Relaxed point defects in ZnHfZrN3 (R3m)

Each is one defect in a periodic cell, named by the atoms that it adds and removes. Nearby atoms may have rearranged, and its site needn't be the most stable one. Unless it was free, the lattice is the bulk crystal's, which may come from another functional.

One Zn vacancy (Hf9N27Zn8Zr9), relaxed in r2SCAN:
53
Lattice="-1.616 -4.6651 8.0057 -3.2321 -3.7321 -8.0057 9.6963 0 0" pbc="T T T"
N -1.616 -2.809 -5.692
N 1.614 -2.803 -5.674
N 4.846 -2.798 -5.675
Zr -0.008 -3.715 -4.351
Zr 3.276 -3.712 -4.283
Zr 6.43 -3.712 -4.295
N 4.843 -4.759 -3.137
N 0.004 -1.862 -3.052
N 3.156 -1.822 -3.139
N 6.542 -1.814 -3.137
N -1.611 -4.668 -3.03
N 1.62 -4.667 -3.031
Zn -3.289 -5.559 -1.994
Zn 0.005 -5.601 -1.983
Zn 3.286 -5.561 -1.977
Zn -1.678 -2.769 -1.994
Zn 1.678 -2.782 -1.985
N -3.239 -5.608 -0.08
N 0.007 -5.602 -0.068
N 3.232 -5.605 -0.064
N -1.611 -2.789 -0.08
N 1.616 -2.793 -0.072
N 4.841 -2.795 0.01
Hf -1.62 -6.536 0.909
Hf 0.002 -3.727 0.909
Hf 3.259 -3.721 0.903
Hf 6.436 -3.716 0.865
Hf 4.852 -0.962 0.903
Hf 1.624 -6.536 0.952
Hf 4.848 -6.54 0.96
Hf 1.61 -0.929 0.954
Hf 8.088 -0.929 0.96
N -1.613 -4.667 2.29
N 1.619 -4.661 2.332
N 4.84 -4.662 2.334
N 0.009 -1.862 2.313
N 3.226 -1.863 2.347
N 6.458 -1.861 2.334
Zr -0.009 -5.593 3.648
Zr 6.474 -5.599 3.626
Zr 8.085 -2.807 3.626
Zr 3.236 -5.646 3.722
Zr 1.597 -2.801 3.655
Zr 4.857 -2.804 3.673
N -0.002 -3.738 4.954
N 3.236 -3.734 4.975
N 6.463 -3.731 4.953
Zn -1.629 -4.658 6.018
Zn 1.632 -4.728 6.02
Zn 4.843 -4.73 6.029
N -1.619 -4.663 7.935
N 1.611 -4.668 7.934
N 4.854 -4.662 7.942
